Relaxed structures: La3PdIn11

One point defect at a time was put into La3PdIn11: In vacancy (site 3 of 4); La vacancy (12-fold site). The perfect cell has 30 atoms. Its lattice was held, and the atoms relaxed.

La3PdIn11 (P4/mmm), relaxed in r2SCAN (VASP):
{"group": "P4/mmm", "cell": {"a": 4.768, "c": 17.131}, "sites": [["In", "1c", 0.5, 0.5, 0], ["In", "2h", 0.5, 0.5, 0.279], ["In", "4i", 0, 0.5, 0.1382], ["In", "4i", 0, 0.5, 0.4126], ["La", "1a", 0, 0, 0], ["La", "2g", 0, 0, 0.2775], ["Pd", "1b", 0, 0, 0.5]]}

La3PdIn11 (P4/mmm), relaxed in PBEsol (VASP):
{"group": "P4/mmm", "cell": {"a": 4.71, "c": 16.928}, "sites": [["In", "1c", 0.5, 0.5, 0], ["In", "2h", 0.5, 0.5, 0.2769], ["In", "4i", 0, 0.5, 0.138], ["In", "4i", 0, 0.5, 0.4119], ["La", "1a", 0, 0, 0], ["La", "2g", 0, 0, 0.2776], ["Pd", "1b", 0, 0, 0.5]]}

A neutral In vacancy (site 3 of 4) in La3PdIn11 (P4/mmm), 30-atom cell, relaxed in r2SCAN (VASP):
29
Lattice="-4.7683 4.7683 0 -4.7683 -4.7683 0 4.7683 0 17.1311" pbc="T T T"
La -4.768 0 0.021
La 0 0 0.021
In -2.404 -2.384 0.076
In -2.364 2.384 0.076
In -7.152 0 2.374
In -2.384 0 2.374
In -4.768 2.384 2.368
In -2.406 -2.384 4.689
In -2.363 2.384 4.689
La -4.768 0.017 4.751
La 0 -0.017 4.751
In -4.768 -2.384 7.039
In -7.152 0 7.048
In -2.384 0 7.048
In -4.768 2.384 7.041
Pd -4.768 -0.006 8.548
Pd 0 0.006 8.548
In 0 -2.384 10.036
In -2.384 0 10.047
In 2.384 0 10.047
In 0 2.384 10.049
In -2.392 -2.384 12.373
La -4.768 0.002 12.374
La 0 -0.002 12.374
In -2.376 2.384 12.373
In 0 -2.384 14.813
In -2.384 0 14.792
In 2.384 0 14.792
In 0 2.384 14.801

A neutral In vacancy (site 3 of 4) in La3PdIn11 (P4/mmm), 30-atom cell, relaxed in PBEsol (VASP):
29
Lattice="-4.7102 4.7102 0 -4.7102 -4.7102 0 4.7102 0 16.9276" pbc="T T T"
La -4.71 0 0.019
La 0 0 0.019
In -2.375 -2.355 0.069
In -2.335 2.355 0.069
In -7.065 0 2.342
In -2.355 0 2.342
In -4.71 2.355 2.337
In -2.376 -2.355 4.617
In -2.334 2.355 4.617
La -4.71 0.016 4.693
La 0 -0.016 4.693
In -4.71 -2.355 6.946
In -4.71 2.355 6.946
In -7.065 0 6.952
In -2.355 0 6.952
Pd -4.71 -0.005 8.447
Pd 0 0.005 8.447
In 0 -2.355 9.933
In -2.355 0 9.943
In 2.355 0 9.943
In 0 2.355 9.945
In -2.361 -2.355 12.247
La -4.71 0 12.229
La 0 0 12.229
In -2.349 2.355 12.247
In 0 -2.355 14.633
In -2.355 0 14.619
In 2.355 0 14.619
In 0 2.355 14.627

A neutral La vacancy (12-fold site) in La3PdIn11 (P4/mmm), 30-atom cell, relaxed in r2SCAN (VASP):
{"group": "I4/mmm", "cell": {"a": 6.743, "c": 34.262}, "sites": [["In", "4c", 0, 0.5, 0], ["In", "8g", 0, 0.5, 0.1399], ["In", "16m", 0.2395, 0.2395, 0.0647], ["In", "16m", 0.2485, 0.2485, 0.294], ["La", "2b", 0, 0, 0.5], ["La", "4e", 0, 0, 0.1382], ["La", "4e", 0, 0, 0.363], ["Pd", "4e", 0, 0, 0.2493]]}

A neutral La vacancy (12-fold site) in La3PdIn11 (P4/mmm), 30-atom cell, relaxed in PBEsol (VASP):
{"group": "I4/mmm", "cell": {"a": 6.661, "c": 33.855}, "sites": [["In", "4c", 0, 0.5, 0], ["In", "8g", 0, 0.5, 0.1381], ["In", "16m", 0.2408, 0.2408, 0.0651], ["In", "16m", 0.2485, 0.2485, 0.2944], ["La", "2b", 0, 0, 0.5], ["La", "4e", 0, 0, 0.1384], ["La", "4e", 0, 0, 0.3627], ["Pd", "4e", 0, 0, 0.2493]]}
